Relaxed crystal structures

Ni3RhSi8 (Pm-3m), relaxed in r2SCAN:
{"group": "Pm-3m", "cell": {"a": 5.446}, "sites": [["Rh", "1a", 0, 0, 0], ["Ni", "3c", 0, 0.5, 0.5], ["Si", "8g", 0.2556, 0.2556, 0.2556]]}

CoPd3Si8 (Pm-3m), relaxed in r2SCAN:
{"group": "Pm-3m", "cell": {"a": 5.642}, "sites": [["Co", "1a", 0, 0, 0], ["Pd", "3c", 0, 0.5, 0.5], ["Si", "8g", 0.2384, 0.2384, 0.2384]]}

CoPd3Si8 (Pm-3m), relaxed in PBEsol:
{"group": "Pm-3m", "cell": {"a": 5.631}, "sites": [["Co", "1a", 0, 0, 0], ["Pd", "3c", 0, 0.5, 0.5], ["Si", "8g", 0.2388, 0.2388, 0.2388]]}

RhPd3Si8 (Pm-3m), relaxed in r2SCAN:
{"group": "Pm-3m", "cell": {"a": 5.716}, "sites": [["Rh", "1a", 0, 0, 0], ["Pd", "3c", 0, 0.5, 0.5], ["Si", "8g", 0.2471, 0.2471, 0.2471]]}

CoPt3Si8 (Pm-3m), relaxed in r2SCAN:
{"group": "Pm-3m", "cell": {"a": 5.649}, "sites": [["Co", "1a", 0, 0, 0], ["Pt", "3c", 0, 0.5, 0.5], ["Si", "8g", 0.2386, 0.2386, 0.2386]]}

RhPt3Si8 (Pm-3m), relaxed in r2SCAN:
{"group": "Pm-3m", "cell": {"a": 5.727}, "sites": [["Rh", "1a", 0, 0, 0], ["Pt", "3c", 0, 0.5, 0.5], ["Si", "8g", 0.2463, 0.2463, 0.2463]]}

CoPt3Si8 (Pm-3m), relaxed in LDA:
{"group": "Pm-3m", "cell": {"a": 5.614}, "sites": [["Co", "1a", 0, 0, 0], ["Pt", "3c", 0, 0.5, 0.5], ["Si", "8g", 0.2385, 0.2385, 0.2385]]}
